Relaxed point defects in Mo3Sn2O8 (R3m)

Each is one defect in a periodic cell, named by the atoms that it adds and removes. Nearby atoms may have rearranged, and its site needn't be the most stable one. Unless it was free, the lattice is the bulk crystal's, which may come from another functional.

One O vacancy (Mo12O31Sn8, charge +2), loosely relaxed in r2SCAN+rVV10:
51
Lattice="-5.6902 -3.2853 6.8337 0 6.5705 6.8337 -5.6902 3.2853 -6.8337" pbc="T T T"
Sn -5.681 3.296 -4.464
O -7.088 4.135 -1.312
O -4.27 4.104 -1.242
O -5.734 1.62 -1.133
O -8.54 1.636 -0.991
O -2.869 1.66 -0.987
O -5.738 6.604 -1.004
Mo -6.989 2.698 -0.096
Mo -4.431 2.593 0.006
Mo -5.671 4.805 -0.001
O -7.123 5.768 1.029
O -5.708 8.221 1.04
O -9.873 0.824 1.068
O -4.272 0.83 1.068
O -1.446 0.829 1.061
O -8.495 3.212 1.075
O -2.869 3.278 1.064
O -4.28 5.761 1.067
O -5.769 3.331 1.391
Sn -8.53 4.92 2.37
Sn -2.831 4.924 2.384
Sn -4.743 -0.545 2.591
Sn -8.486 1.62 4.27
Sn -2.907 1.744 4.261
Sn -5.719 6.59 4.286
O -9.971 5.717 5.521
O -5.699 -1.644 5.633
O -7.083 0.806 5.619
O -4.265 0.828 5.637
O -8.535 3.292 5.596
O -2.86 3.333 5.613
O -4.265 5.748 5.571
O -1.468 5.743 5.611
O -7.108 5.796 5.701
O -5.712 3.286 5.842
Mo -8.673 6.341 6.738
Mo -4.429 -0.728 6.832
Mo -9.839 4.162 6.833
Mo -7.295 4.185 6.841
Mo -4.156 4.206 6.814
Mo -2.874 6.429 6.815
Mo -6.966 -0.731 6.855
Mo -5.692 1.475 6.858
Mo -1.604 4.218 6.867
O -7.11 2.49 7.899
O -4.279 2.485 7.895
O -5.7 4.929 7.909
O -8.6 4.975 8.228
O -5.683 -0.003 8.279
O -2.955 4.997 8.327
Sn -5.8 3.291 11.093

One O vacancy (Mo12O31Sn8, charge +1, atomic moments summing to 0.7 μB), loosely relaxed in r2SCAN+rVV10:
51
Lattice="-5.6902 -3.2853 6.8337 0 6.5705 6.8337 -5.6902 3.2853 -6.8337" pbc="T T T"
Sn -5.676 3.331 -4.469
O -7.114 4.115 -1.261
O -5.714 1.612 -1.166
O -4.294 4.105 -1.235
O -8.546 1.645 -1.03
O -2.862 1.654 -1.003
O -5.735 6.596 -0.968
Mo -6.984 2.593 -0.053
Mo -4.436 2.582 0.006
Mo -5.699 4.773 0.017
O -9.911 0.847 1.048
O -8.532 3.239 1.05
O -4.252 0.828 1.058
O -1.441 0.839 1.051
O -2.865 3.281 1.052
O -7.126 5.761 1.067
O -4.286 5.763 1.066
O -5.704 8.224 1.078
O -5.743 3.297 1.419
Sn -8.564 4.899 2.362
Sn -2.839 4.93 2.365
Sn -4.856 -0.481 2.569
Sn -8.526 1.641 4.273
Sn -2.86 1.721 4.286
Sn -5.697 6.581 4.27
O -5.709 -1.627 5.6
O -7.101 0.815 5.595
O -4.284 0.83 5.603
O -8.549 3.311 5.6
O -2.839 3.327 5.624
O -4.251 5.739 5.569
O -1.45 5.73 5.627
O -9.972 5.75 5.581
O -7.095 5.786 5.664
O -5.707 3.287 5.828
Mo -6.969 -0.725 6.834
Mo -4.43 -0.725 6.824
Mo -5.699 1.473 6.834
Mo -9.825 4.194 6.85
Mo -7.292 4.197 6.838
Mo -4.148 4.198 6.809
Mo -8.578 6.398 6.78
Mo -2.863 6.427 6.811
Mo -1.587 4.207 6.89
O -7.112 2.487 7.884
O -4.286 2.477 7.88
O -5.688 4.912 7.896
O -5.695 0.004 8.264
O -8.563 4.971 8.251
O -2.964 5.001 8.321
Sn -5.759 3.265 11.12

One Mo vacancy (Mo11O32Sn8, charge -4), loosely relaxed in r2SCAN+rVV10:
51
Lattice="-5.6902 -3.2853 6.8337 0 6.5705 6.8337 -5.6902 3.2853 -6.8337" pbc="T T T"
Sn -5.706 3.31 -4.478
O -4.323 4.091 -1.261
O -5.692 1.653 -1.183
O -7.134 4.081 -1.196
O -2.858 1.642 -1.008
O -5.695 6.567 -0.987
O -8.397 1.569 -0.941
Mo -4.416 2.57 0.005
Mo -5.695 4.737 0.033
Mo -7.05 2.567 0.097
O -1.421 0.83 1.043
O -2.828 3.277 1.004
O -7.071 0.797 1.116
O -4.235 0.831 1.077
O -4.259 5.743 1.052
O -7.097 5.773 1.076
O -5.7 8.199 1.08
O -9.87 0.684 1.199
O -8.358 3.275 1.206
O -5.643 3.312 1.482
Sn -2.804 4.908 2.304
Sn -5.645 -0.03 2.368
Sn -8.548 4.928 2.356
Sn -8.597 1.681 4.259
Sn -2.892 1.589 4.356
Sn -5.738 6.596 4.365
O -7.161 0.842 5.471
O -5.778 -1.585 5.577
O -4.373 0.885 5.553
O -8.557 3.344 5.558
O -2.84 3.322 5.569
O -4.248 5.735 5.596
O -1.449 5.73 5.568
O -9.942 5.783 5.628
O -7.124 5.75 5.651
O -5.695 3.288 5.844
Mo -6.883 -0.701 6.735
Mo -5.669 1.374 6.759
Mo -7.286 4.182 6.837
Mo -4.115 4.183 6.85
Mo -1.58 4.203 6.847
Mo -2.832 6.404 6.848
Mo -9.795 4.212 6.861
Mo -8.596 6.473 6.933
O -7.102 2.458 7.828
O -4.253 2.458 7.88
O -5.678 4.898 7.907
O -5.681 0.01 8.122
O -8.538 4.877 8.314
O -2.84 4.933 8.293
Sn -5.664 3.363 11.188

One Mo vacancy (Mo11O32Sn8, charge -2), loosely relaxed in r2SCAN+rVV10:
51
Lattice="-5.6902 -3.2853 6.8337 0 6.5705 6.8337 -5.6902 3.2853 -6.8337" pbc="T T T"
Sn -5.71 3.283 -4.459
O -4.319 4.094 -1.27
O -5.71 1.655 -1.179
O -7.135 4.094 -1.19
O -2.853 1.641 -1.014
O -5.697 6.569 -0.984
O -8.433 1.592 -0.918
Mo -4.431 2.574 -0.008
Mo -5.685 4.735 0.033
Mo -7.065 2.573 0.102
O -1.425 0.832 1.026
O -2.818 3.248 0.976
O -4.243 5.739 1.044
O -7.083 0.805 1.125
O -4.236 0.825 1.062
O -7.098 5.784 1.08
O -5.711 8.191 1.08
O -9.889 0.689 1.218
O -8.371 3.292 1.22
O -5.641 3.307 1.473
Sn -2.773 4.894 2.277
Sn -5.647 -0.015 2.363
Sn -8.534 4.941 2.376
Sn -2.806 1.627 4.313
Sn -8.583 1.681 4.268
Sn -5.758 6.609 4.35
O -5.813 -1.633 5.599
O -7.138 0.84 5.596
O -4.33 0.915 5.598
O -8.545 3.344 5.569
O -2.836 3.306 5.607
O -4.248 5.732 5.599
O -1.437 5.726 5.606
O -9.954 5.78 5.638
O -7.132 5.764 5.661
O -5.695 3.279 5.827
Mo -6.89 -0.794 6.708
Mo -5.598 1.432 6.705
Mo -7.285 4.201 6.83
Mo -4.122 4.198 6.848
Mo -2.853 6.396 6.844
Mo -9.793 4.208 6.863
Mo -1.569 4.189 6.856
Mo -8.612 6.489 6.943
O -7.058 2.472 7.812
O -4.277 2.459 7.863
O -5.672 4.906 7.906
O -5.795 0.053 8.06
O -8.534 4.883 8.305
O -2.852 4.934 8.286
Sn -5.659 3.266 11.146

One Mo vacancy (Mo11O32Sn8, charge -3, atomic moments summing to 0.9 μB), loosely relaxed in r2SCAN+rVV10:
51
Lattice="-5.6902 -3.2853 6.8337 0 6.5705 6.8337 -5.6902 3.2853 -6.8337" pbc="T T T"
Sn -5.72 3.301 -4.468
O -4.327 4.091 -1.27
O -5.705 1.653 -1.175
O -7.144 4.085 -1.181
O -2.859 1.64 -1.015
O -5.694 6.569 -0.984
O -8.417 1.578 -0.908
Mo -4.421 2.574 -0.004
Mo -5.691 4.733 0.031
Mo -7.057 2.57 0.111
O -1.421 0.831 1.023
O -2.821 3.273 0.981
O -4.252 5.744 1.044
O -7.074 0.798 1.129
O -4.234 0.828 1.065
O -7.097 5.784 1.078
O -5.708 8.195 1.082
O -9.874 0.677 1.224
O -8.353 3.284 1.236
O -5.632 3.312 1.479
Sn -2.792 4.901 2.289
Sn -5.639 -0.026 2.372
Sn -8.548 4.948 2.367
Sn -8.598 1.684 4.25
Sn -2.859 1.603 4.339
Sn -5.746 6.602 4.366
O -7.154 0.843 5.487
O -4.362 0.893 5.547
O -5.796 -1.598 5.565
O -8.551 3.348 5.563
O -2.834 3.315 5.602
O -4.246 5.732 5.612
O -1.438 5.726 5.601
O -9.95 5.787 5.643
O -7.127 5.756 5.661
O -5.697 3.289 5.834
Mo -6.883 -0.729 6.712
Mo -5.645 1.392 6.723
Mo -7.288 4.189 6.834
Mo -2.838 6.41 6.847
Mo -9.789 4.213 6.864
Mo -4.124 4.181 6.851
Mo -1.568 4.194 6.853
Mo -8.604 6.473 6.95
O -7.09 2.459 7.813
O -4.261 2.458 7.86
O -5.676 4.9 7.904
O -5.705 0.013 8.079
O -8.533 4.871 8.317
O -2.846 4.933 8.284
Sn -5.66 3.325 11.172

One Mo vacancy (Mo11O32Sn8, charge -1, atomic moments summing to 0.9 μB), loosely relaxed in r2SCAN+rVV10:
51
Lattice="-5.6902 -3.2853 6.8337 0 6.5705 6.8337 -5.6902 3.2853 -6.8337" pbc="T T T"
Sn -5.702 3.269 -4.462
O -4.307 4.098 -1.265
O -7.161 4.089 -1.18
O -5.679 1.675 -1.081
O -2.83 1.656 -1.018
O -5.703 6.539 -0.998
O -8.406 1.607 -0.943
Mo -4.367 2.581 0.009
Mo -5.692 4.723 0.016
Mo -7.199 2.585 0.137
O -1.406 0.834 1.022
O -2.817 3.255 0.99
O -4.264 5.721 1.049
O -7.122 0.816 1.111
O -4.214 0.827 1.062
O -7.088 5.769 1.083
O -5.702 8.181 1.065
O -9.899 0.692 1.178
O -8.406 3.331 1.237
O -5.66 3.209 1.437
Sn -2.765 4.914 2.287
Sn -5.656 0.006 2.35
Sn -8.545 5.042 2.407
Sn -8.574 1.671 4.26
Sn -2.807 1.652 4.297
Sn -5.752 6.659 4.403
O -5.771 -1.638 5.594
O -7.132 0.834 5.603
O -4.32 0.922 5.599
O -8.545 3.328 5.565
O -2.841 3.31 5.61
O -9.954 5.748 5.625
O -4.237 5.741 5.6
O -1.429 5.72 5.606
O -7.138 5.752 5.661
O -5.696 3.282 5.825
Mo -6.854 -0.803 6.691
Mo -5.593 1.435 6.702
Mo -9.804 4.179 6.847
Mo -7.287 4.19 6.829
Mo -4.128 4.207 6.844
Mo -1.564 4.18 6.847
Mo -2.837 6.398 6.844
Mo -8.629 6.447 6.944
O -7.063 2.479 7.818
O -4.279 2.469 7.87
O -5.679 4.921 7.896
O -5.783 0.054 8.063
O -8.555 4.868 8.297
O -2.844 4.932 8.275
Sn -5.666 3.247 11.132

One interstitial O atom (Mo12O33Sn8, charge -2), loosely relaxed in r2SCAN+rVV10:
53
Lattice="-5.6902 -3.2853 6.8337 0 6.5705 6.8337 -5.6902 3.2853 -6.8337" pbc="T T T"
Sn -5.678 3.249 -4.446
O -7.138 4.07 -1.27
O -5.699 1.638 -1.237
O -4.285 4.058 -1.24
O -5.695 6.589 -1.059
O -8.556 1.633 -0.971
O -2.838 1.627 -0.971
Mo -5.689 4.741 -0.1
Mo -6.965 2.539 0.009
Mo -4.431 2.564 -0.012
O -7.106 0.792 1.045
O -7.099 5.769 0.999
O -4.293 5.764 1.003
O -5.682 8.2 1.029
O -9.951 0.809 1.079
O -4.26 0.84 1.069
O -1.439 0.803 1.101
O -8.527 3.27 1.084
O -2.868 3.253 1.115
O -5.687 3.362 1.369
Sn -8.474 4.948 2.35
Sn -2.915 4.944 2.351
Sn -5.617 0.145 2.593
O -6.253 1.874 3.461
Sn -8.203 1.775 4.019
Sn -2.961 1.646 4.29
Sn -5.687 6.55 4.306
O -8.473 3.314 5.59
O -2.873 3.305 5.606
O -7.125 5.73 5.594
O -4.257 5.732 5.609
O -9.93 5.76 5.586
O -1.457 5.763 5.608
O -5.703 -1.633 5.656
O -7.148 0.792 5.719
O -4.303 0.795 5.67
O -5.687 3.259 5.894
Mo -9.796 4.19 6.782
Mo -1.573 4.203 6.813
Mo -6.977 -0.745 6.892
Mo -4.434 -0.749 6.891
Mo -5.714 1.45 6.894
Mo -7.248 4.194 6.859
Mo -4.139 4.193 6.875
Mo -8.515 6.391 6.858
Mo -2.868 6.395 6.876
O -5.691 4.895 7.849
O -7.109 2.47 7.947
O -4.27 2.462 7.93
O -5.703 -0.019 8.332
O -8.549 4.913 8.268
O -2.836 4.916 8.288
Sn -5.704 3.33 11.113

One interstitial O atom (Mo12O33Sn8, charge -1, atomic moments summing to 0.8 μB), loosely relaxed in r2SCAN+rVV10:
53
Lattice="-5.6902 -3.2853 6.8337 0 6.5705 6.8337 -5.6902 3.2853 -6.8337" pbc="T T T"
Sn -5.668 3.245 -4.447
O -7.132 4.087 -1.281
O -5.693 1.643 -1.235
O -4.27 4.068 -1.243
O -5.697 6.586 -1.057
O -8.562 1.647 -0.987
O -2.839 1.637 -0.957
Mo -5.692 4.747 -0.087
Mo -6.968 2.566 -0.018
Mo -4.433 2.584 -0.013
O -7.13 0.807 1.02
O -7.099 5.768 1
O -4.29 5.764 1.001
O -5.681 8.199 1.014
O -9.951 0.808 1.066
O -4.248 0.834 1.077
O -1.435 0.801 1.101
O -8.522 3.271 1.079
O -2.878 3.252 1.129
O -5.702 3.355 1.377
Sn -5.683 0.112 2.368
Sn -8.472 4.943 2.361
Sn -2.918 4.951 2.364
O -6.153 1.666 3.51
Sn -8.198 1.706 4.085
Sn -2.984 1.651 4.283
Sn -5.685 6.556 4.303
O -8.464 3.305 5.587
O -2.879 3.309 5.605
O -9.937 5.749 5.565
O -7.121 5.731 5.603
O -4.262 5.74 5.628
O -1.453 5.761 5.598
O -5.711 -1.608 5.652
O -4.302 0.813 5.691
O -7.158 0.812 5.76
O -5.687 3.268 5.912
Mo -9.803 4.184 6.778
Mo -1.568 4.199 6.814
Mo -8.541 6.398 6.825
Mo -6.978 -0.74 6.913
Mo -4.433 -0.74 6.895
Mo -5.707 1.461 6.92
Mo -7.262 4.193 6.857
Mo -4.124 4.196 6.877
Mo -2.847 6.395 6.863
O -4.269 2.482 7.948
O -5.692 4.933 7.897
O -7.108 2.493 7.966
O -8.563 4.928 8.249
O -5.695 -0.019 8.345
O -2.823 4.92 8.283
Sn -5.709 3.345 11.123

One interstitial Mo atom (Mo13O32Sn8, charge +4), loosely relaxed in r2SCAN+rVV10:
53
Lattice="-5.6902 -3.2853 6.8337 0 6.5705 6.8337 -5.6902 3.2853 -6.8337" pbc="T T T"
Sn -5.719 3.246 -4.439
O -5.667 1.684 -1.277
O -7.1 4.106 -1.259
O -4.195 4.188 -1.184
O -8.556 1.601 -1.068
O -5.695 6.569 -0.957
O -2.84 1.655 -0.939
Mo -6.983 2.526 -0.02
Mo -4.466 2.506 0.001
Mo -5.799 4.752 0.02
O -9.933 0.794 1.036
O -7.171 0.838 1.007
O -8.542 3.245 1.035
O -4.28 0.873 1.074
O -1.438 0.881 1.108
O -2.849 3.434 1.065
O -7.08 5.737 1.1
O -5.653 8.212 1.052
O -4.243 5.712 1.202
O -5.759 3.251 1.416
Sn -5.755 -0.03 2.331
Sn -8.515 4.892 2.424
Sn -2.942 4.699 2.867
Sn -8.538 1.592 3.807
Sn -2.854 1.671 4.293
Sn -5.736 6.524 4.326
O -8.531 3.315 5.3
O -9.977 5.762 5.502
O -5.724 -1.609 5.591
O -4.286 0.808 5.591
O -4.239 5.733 5.629
O -1.449 5.753 5.63
O -7.167 0.89 5.658
O -2.833 3.3 5.675
O -7.153 5.739 5.709
O -5.67 3.27 5.859
Mo -4.398 -0.746 6.818
Mo -8.512 1.941 6.774
Mo -7.211 4.041 6.795
Mo -9.813 4.211 6.767
Mo -8.635 6.439 6.759
Mo -6.921 -0.786 6.852
Mo -5.584 1.442 6.885
Mo -4.102 4.213 6.898
Mo -1.554 4.224 6.868
Mo -2.848 6.4 6.859
O -4.273 2.427 7.94
O -5.674 4.862 7.903
O -7.133 2.41 8.087
O -8.423 4.991 8.136
O -5.61 -0.048 8.271
O -2.827 4.963 8.302
Sn -5.751 3.31 11.057

One interstitial Mo atom (Mo13O32Sn8, charge +2), loosely relaxed in r2SCAN+rVV10:
53
Lattice="-5.6902 -3.2853 6.8337 0 6.5705 6.8337 -5.6902 3.2853 -6.8337" pbc="T T T"
Sn -5.688 3.296 -4.457
O -4.268 4.151 -1.453
O -7.089 4.085 -1.301
O -5.677 1.668 -1.208
O -8.535 1.671 -1.008
O -5.688 6.569 -0.959
O -2.849 1.629 -0.924
Mo -2.847 4.584 -0.092
Mo -6.964 2.569 -0.032
Mo -5.741 4.726 -0.031
Mo -4.366 2.587 0.05
O -9.942 0.846 1.046
O -7.131 0.846 1.046
O -8.536 3.281 0.992
O -7.092 5.729 1.047
O -4.261 0.819 1.09
O -1.434 0.816 1.092
O -4.171 5.687 1.093
O -5.662 8.179 1.088
O -2.847 3.239 1.421
O -5.71 3.281 1.422
Sn -8.537 4.932 2.344
Sn -5.699 0.015 2.378
Sn -2.854 5.049 2.799
Sn -8.55 1.795 3.822
Sn -2.852 1.639 4.234
Sn -5.673 6.61 4.314
O -7.118 0.864 5.382
O -4.299 0.798 5.537
O -5.706 -1.619 5.626
O -2.85 3.306 5.6
O -9.938 5.725 5.586
O -7.138 5.725 5.589
O -4.251 5.739 5.641
O -1.445 5.738 5.644
O -8.539 3.171 5.671
O -5.7 3.287 5.872
Mo -4.418 -0.72 6.8
Mo -5.647 1.449 6.801
Mo -4.111 4.186 6.848
Mo -1.59 4.186 6.848
Mo -8.539 6.426 6.844
Mo -7.021 -0.702 6.884
Mo -9.837 4.258 6.852
Mo -7.242 4.258 6.852
Mo -2.85 6.394 6.906
O -7.216 2.404 7.924
O -4.293 2.445 7.885
O -5.726 4.896 7.923
O -5.673 -0.003 8.25
O -2.85 4.886 8.301
O -8.54 4.981 8.273
Sn -5.72 3.324 11.148

One interstitial Mo atom (Mo13O32Sn8, charge +3, atomic moments summing to 0.9 μB), loosely relaxed in r2SCAN+rVV10:
53
Lattice="-5.6902 -3.2853 6.8337 0 6.5705 6.8337 -5.6902 3.2853 -6.8337" pbc="T T T"
Sn -5.724 3.266 -4.454
O -5.681 1.68 -1.265
O -7.091 4.107 -1.254
O -4.195 4.17 -1.18
O -8.555 1.632 -1.053
O -2.853 1.644 -0.955
O -5.684 6.567 -0.958
Mo -6.987 2.534 -0.014
Mo -4.468 2.497 0.006
Mo -5.773 4.747 0.014
O -9.945 0.814 1.044
O -7.162 0.84 1.028
O -8.551 3.25 1.037
O -5.657 8.216 1.047
O -4.271 0.865 1.081
O -1.432 0.863 1.074
O -2.843 3.404 1.071
O -7.069 5.742 1.088
O -4.201 5.7 1.142
O -5.748 3.254 1.423
Sn -5.735 -0.016 2.353
Sn -8.521 4.909 2.397
Sn -2.956 4.808 2.835
Sn -8.631 1.571 3.818
Sn -2.869 1.661 4.294
Sn -5.737 6.519 4.328
O -8.555 3.296 5.351
O -7.183 0.835 5.481
O -9.951 5.757 5.519
O -5.707 -1.614 5.589
O -4.286 0.815 5.601
O -4.252 5.725 5.639
O -1.449 5.744 5.61
O -2.836 3.302 5.652
O -7.143 5.74 5.686
O -5.667 3.262 5.892
Mo -6.948 -0.774 6.828
Mo -4.403 -0.742 6.801
Mo -8.367 1.877 6.766
Mo -9.817 4.246 6.786
Mo -8.607 6.428 6.786
Mo -5.66 1.454 6.877
Mo -7.23 4.079 6.852
Mo -4.107 4.191 6.901
Mo -1.56 4.212 6.854
Mo -2.846 6.391 6.854
O -4.266 2.444 7.933
O -5.671 4.889 7.917
O -5.666 -0.056 8.249
O -7.09 2.449 8.208
O -8.468 4.966 8.196
O -2.812 4.948 8.298
Sn -5.724 3.308 11.062

One interstitial Mo atom (Mo13O32Sn8, charge +1, atomic moments summing to 0.9 μB), loosely relaxed in r2SCAN+rVV10:
53
Lattice="-5.6902 -3.2853 6.8337 0 6.5705 6.8337 -5.6902 3.2853 -6.8337" pbc="T T T"
Sn -5.693 3.305 -4.461
O -4.261 4.115 -1.476
O -7.081 4.1 -1.292
O -5.682 1.658 -1.226
O -8.537 1.663 -1.017
O -5.673 6.579 -0.963
O -2.849 1.615 -0.935
Mo -2.843 4.622 -0.085
Mo -6.958 2.579 -0.03
Mo -4.379 2.58 0.029
Mo -5.699 4.734 -0.027
O -9.943 0.848 1.046
O -7.133 0.847 1.049
O -8.537 3.279 1.024
O -7.089 5.734 1.049
O -4.26 0.808 1.084
O -1.437 0.806 1.088
O -4.177 5.714 1.123
O -5.665 8.187 1.092
O -2.847 3.247 1.405
O -5.703 3.29 1.421
Sn -8.539 4.931 2.339
Sn -5.693 0.023 2.373
Sn -2.851 5.021 2.793
Sn -8.544 1.731 3.836
Sn -2.852 1.625 4.256
Sn -5.673 6.603 4.315
O -7.125 0.826 5.353
O -4.306 0.816 5.544
O -5.702 -1.628 5.606
O -2.849 3.308 5.594
O -9.938 5.73 5.584
O -7.138 5.73 5.588
O -4.25 5.73 5.639
O -1.445 5.73 5.643
O -8.538 3.188 5.678
O -5.716 3.296 5.871
Mo -4.428 -0.708 6.803
Mo -5.691 1.453 6.805
Mo -8.54 6.437 6.842
Mo -7.007 -0.711 6.862
Mo -4.116 4.175 6.852
Mo -1.584 4.174 6.851
Mo -9.835 4.266 6.86
Mo -7.243 4.267 6.862
Mo -2.85 6.389 6.902
O -4.297 2.451 7.886
O -5.722 4.905 7.926
O -7.209 2.432 7.958
O -5.684 0.005 8.25
O -2.85 4.876 8.299
O -8.54 5.001 8.282
Sn -5.719 3.317 11.148

One interstitial Sn atom (Mo12O32Sn9, charge +4), loosely relaxed in r2SCAN+rVV10:
53
Lattice="-5.6902 -3.2853 6.8337 0 6.5705 6.8337 -5.6902 3.2853 -6.8337" pbc="T T T"
Sn -5.844 3.188 -4.31
O -4.478 3.982 -1.335
O -5.756 1.599 -1.163
O -7.18 4.08 -1.176
O -8.539 1.636 -0.914
O -2.849 1.608 -0.921
O -5.728 6.579 -0.936
Mo -4.501 2.446 0.039
Mo -6.981 2.556 0.038
Mo -5.821 4.741 0.036
O -2.848 3.428 0.85
O -4.149 5.675 0.86
O -4.255 0.847 1.146
O -1.442 0.848 1.148
O -7.085 5.752 1.141
O -5.677 8.18 1.141
O -9.893 0.856 1.292
O -7.18 0.859 1.295
O -8.535 3.215 1.309
O -5.717 3.275 1.462
Sn -2.851 4.919 2.442
Sn -5.548 -0.093 2.526
Sn -8.537 5.112 2.529
Sn -8.542 1.64 2.792
Sn -2.851 1.716 4.283
Sn -5.637 6.545 4.286
O -6.91 0.7 5.499
O -8.536 3.516 5.491
O -5.629 -1.685 5.673
O -4.204 0.794 5.666
O -2.849 3.299 5.685
O -4.264 5.745 5.687
O -1.431 5.746 5.689
O -9.972 5.815 5.664
O -7.103 5.816 5.67
O -5.66 3.292 5.903
Sn -8.541 1.637 6.042
Mo -6.887 -0.838 6.874
Mo -4.405 -0.732 6.876
Mo -5.567 1.453 6.876
Mo -4.109 4.202 6.895
Mo -1.589 4.202 6.893
Mo -9.865 4.3 6.864
Mo -7.213 4.302 6.867
Mo -8.54 6.405 6.866
Mo -2.849 6.38 6.898
O -7.24 2.389 7.691
O -4.301 2.467 7.979
O -5.709 4.896 7.979
O -5.668 -0.015 8.299
O -8.541 4.95 8.285
O -2.847 4.927 8.343
Sn -5.754 3.261 11.118

One interstitial Sn atom (Mo12O32Sn9, charge +5, atomic moments summing to 0.9 μB), loosely relaxed in r2SCAN+rVV10:
53
Lattice="-5.6902 -3.2853 6.8337 0 6.5705 6.8337 -5.6902 3.2853 -6.8337" pbc="T T T"
Sn -5.829 3.169 -4.297
O -4.495 3.975 -1.289
O -5.755 1.588 -1.157
O -7.189 4.094 -1.158
O -2.848 1.628 -0.936
O -8.54 1.653 -0.911
O -5.727 6.573 -0.937
Mo -6.979 2.553 0.031
Mo -4.49 2.406 0.054
Mo -5.843 4.773 0.057
O -2.849 3.411 0.836
O -4.149 5.674 0.848
O -4.256 0.84 1.15
O -5.679 8.177 1.133
O -1.441 0.84 1.151
O -7.085 5.755 1.154
O -9.895 0.869 1.291
O -7.18 0.868 1.291
O -8.538 3.217 1.299
O -5.676 3.297 1.45
Sn -2.852 4.911 2.436
Sn -5.564 -0.112 2.537
Sn -8.536 5.098 2.552
Sn -8.539 1.631 2.788
Sn -2.851 1.719 4.273
Sn -5.642 6.542 4.267
O -6.889 0.692 5.546
O -8.536 3.518 5.486
O -5.63 -1.697 5.677
O -4.197 0.809 5.684
O -2.848 3.291 5.694
O -4.264 5.745 5.676
O -1.432 5.746 5.68
O -9.971 5.818 5.658
O -7.104 5.818 5.664
O -5.659 3.287 5.9
Sn -8.538 1.634 6.024
Mo -6.9 -0.879 6.889
Mo -4.41 -0.732 6.864
Mo -5.544 1.49 6.896
Mo -4.108 4.212 6.885
Mo -1.589 4.211 6.884
Mo -9.857 4.305 6.861
Mo -7.219 4.305 6.865
Mo -8.54 6.404 6.861
Mo -2.85 6.378 6.885
O -7.238 2.388 7.681
O -4.299 2.471 7.991
O -5.706 4.892 7.97
O -5.713 0.011 8.286
O -2.848 4.941 8.328
O -8.54 4.956 8.282
Sn -5.75 3.257 11.1

One interstitial Sn atom (Mo12O32Sn9, charge +3, atomic moments summing to 0.9 μB), loosely relaxed in r2SCAN+rVV10:
53
Lattice="-5.6902 -3.2853 6.8337 0 6.5705 6.8337 -5.6902 3.2853 -6.8337" pbc="T T T"
Sn -5.865 3.18 -4.31
O -4.492 3.976 -1.346
O -5.769 1.601 -1.158
O -7.192 4.062 -1.171
O -8.54 1.628 -0.899
O -2.848 1.615 -0.931
O -5.722 6.579 -0.939
Mo -4.5 2.458 0.042
Mo -5.81 4.735 0.038
Mo -6.985 2.55 0.057
O -2.849 3.429 0.848
O -4.137 5.672 0.845
O -4.253 0.837 1.138
O -1.442 0.837 1.141
O -7.094 5.762 1.135
O -5.685 8.188 1.133
O -9.893 0.853 1.325
O -7.179 0.853 1.326
O -8.536 3.211 1.345
O -5.711 3.28 1.473
Sn -2.853 4.918 2.42
Sn -5.524 -0.103 2.523
Sn -8.537 5.132 2.524
Sn -8.538 1.634 2.795
Sn -2.853 1.696 4.298
Sn -5.648 6.556 4.298
O -6.892 0.692 5.488
O -8.536 3.535 5.482
O -5.618 -1.685 5.68
O -4.193 0.778 5.672
O -2.848 3.303 5.663
O -4.262 5.746 5.672
O -1.433 5.747 5.677
O -9.966 5.825 5.662
O -7.109 5.826 5.667
O -5.666 3.293 5.899
Sn -8.538 1.637 5.998
Mo -6.888 -0.826 6.878
Mo -4.404 -0.735 6.892
Mo -5.58 1.451 6.877
Mo -4.11 4.199 6.888
Mo -1.587 4.198 6.887
Mo -9.853 4.298 6.867
Mo -7.225 4.297 6.87
Mo -8.54 6.402 6.88
Mo -2.85 6.39 6.89
O -7.254 2.385 7.677
O -4.291 2.478 7.974
O -5.7 4.902 7.969
O -5.676 -0.007 8.31
O -8.541 4.942 8.299
O -2.848 4.932 8.334
Sn -5.745 3.272 11.131

O in place of one Mo atom (Mo11O33Sn8, charge +2), loosely relaxed in r2SCAN+rVV10:
52
Lattice="-5.6902 -3.2853 6.8337 0 6.5705 6.8337 -5.6902 3.2853 -6.8337" pbc="T T T"
Sn -5.861 3.042 -4.364
O -4.296 4.067 -1.266
O -7.209 4.109 -1.099
O -5.683 6.518 -1.077
O -5.678 1.71 -1.023
O -8.366 1.571 -0.908
O -2.741 1.729 -0.899
Mo -4.331 2.498 -0.025
Mo -5.675 4.727 -0.018
Mo -8.756 0.034 0.207
Mo -7.266 2.649 0.27
O -4.23 0.781 1.015
O -2.833 3.298 0.983
O -4.327 5.746 1.036
O -7.074 5.792 1.013
O -5.697 8.13 0.992
O -1.521 0.664 1.105
O -7.167 0.861 1.148
O -9.949 0.612 1.356
O -5.585 3.124 1.384
O -8.331 3.371 1.438
O -0.529 2.757 1.946
Sn -5.662 -0.098 2.322
Sn -2.945 4.867 2.406
Sn -8.623 5.274 2.351
Sn -2.206 1.873 3.988
Sn -8.391 1.524 4.356
O -4.199 1.164 4.538
Sn -6.025 6.612 4.525
O -2.787 3.344 5.437
O -1.435 5.726 5.515
O -4.263 5.806 5.468
O -8.553 3.22 5.645
O -5.794 3.29 5.688
O -9.965 5.792 5.666
O -6.858 0.822 5.821
O -5.855 -1.806 5.928
O -7.217 5.662 5.934
Mo -5.065 1.487 6.024
Mo -1.581 4.172 6.718
Mo -4.127 4.255 6.666
Mo -9.82 4.183 6.788
Mo -2.83 6.374 6.759
O -4.836 0.029 6.938
Mo -7.244 3.954 6.946
Mo -6.74 -0.829 7.156
O -4.178 2.405 7.489
O -5.615 4.816 7.814
O -7.169 2.556 8.05
O -2.882 4.867 8.14
O -8.454 4.958 8.211
Sn -5.666 3.461 11.187
